Computed properties of K2Li2Cd2Se3S (C2)

This crystal was derived from RbLiCdS2 (I-4m2; itself a constructed crystal) by replacing 75% of the S by Se in an ordered pattern, then replacing Rb by K.

Structure relaxed by r2SCAN in our DFT code. Also run on that structure: the hybrid HSE06 (our DFT code) and the hybrid HISS+SOC (our DFT code). Relaxed separately: PBEsol (our DFT code).

Computing times, on virtual CPUs of a shared Intel Xeon server
Method | k-points | One run
r2SCAN (our DFT code) | 5×4×5 | 2.7 min on 2 CPUs
PBEsol (our DFT code) | 5×4×5 | 3.5 min on 1 CPU
mBEEF (VASP) | 5×4×5 | not given
r2SCAN+D3(BJ) (our DFT code) | 5×4×5 | 2.1 min on 2 CPUs
HSE06 (our DFT code) | 3×3×3 | 2.5 min on 2 CPUs
HISS+SOC (our DFT code) | 3×3×3 | 12 min on 4 CPUs
One run is the wall time to compute the 10-atom cell from scratch, at fixed geometry with those k-points, plus any analysis of its bands, orbitals and charges, which differs between methods.

The formation energy's elemental references include the S8 molecule. HISS is a doubly range-separated hybrid on PBE, with exact exchange only at middle range.

data_K2Li2Cd2Se3S
_symmetry_space_group_name_H-M 'C2'
_symmetry_Int_Tables_number 5
_cell_length_a 6.018
_cell_length_b 13.996
_cell_length_c 6.019
_cell_angle_alpha 90
_cell_angle_beta 90.18
_cell_angle_gamma 90
loop_
_atom_site_label
_atom_site_fract_x
_atom_site_fract_y
_atom_site_fract_z
Li1 0.2546 0.2475 0.246
Se1 0 0.3622 0
Se2 0 0.8609 0.5
Se3 0 0.136 0.5
S1 0 0.6466 0
K1 0 0.001 0
K2 0 0.5004 0.5
Cd1 0.2491 0.749 0.2484

Property | Method and value
Band gap (eV) | r2SCAN gives 2.08, HSE06 gives 2.48, PBEsol gives 1.49, HISS+SOC gives 2.81
Formation energy (eV/atom) | r2SCAN gives −1.204, PBEsol gives −1.021
Volume per atom (Å³) | r2SCAN gives 25.35, PBEsol gives 24.45
Mean static permittivity | r2SCAN gives 12.2, PBEsol gives 13.0
Bulk modulus (GPa) | PBEsol gives 25
Harmonic-mean electron mass (m_e) | r2SCAN gives 0.227, PBEsol gives 0.188

In r2SCAN the gap is direct; the valence edge is mainly Se p.

At 0 K, r2SCAN finds no imaginary vibration at the zone centre.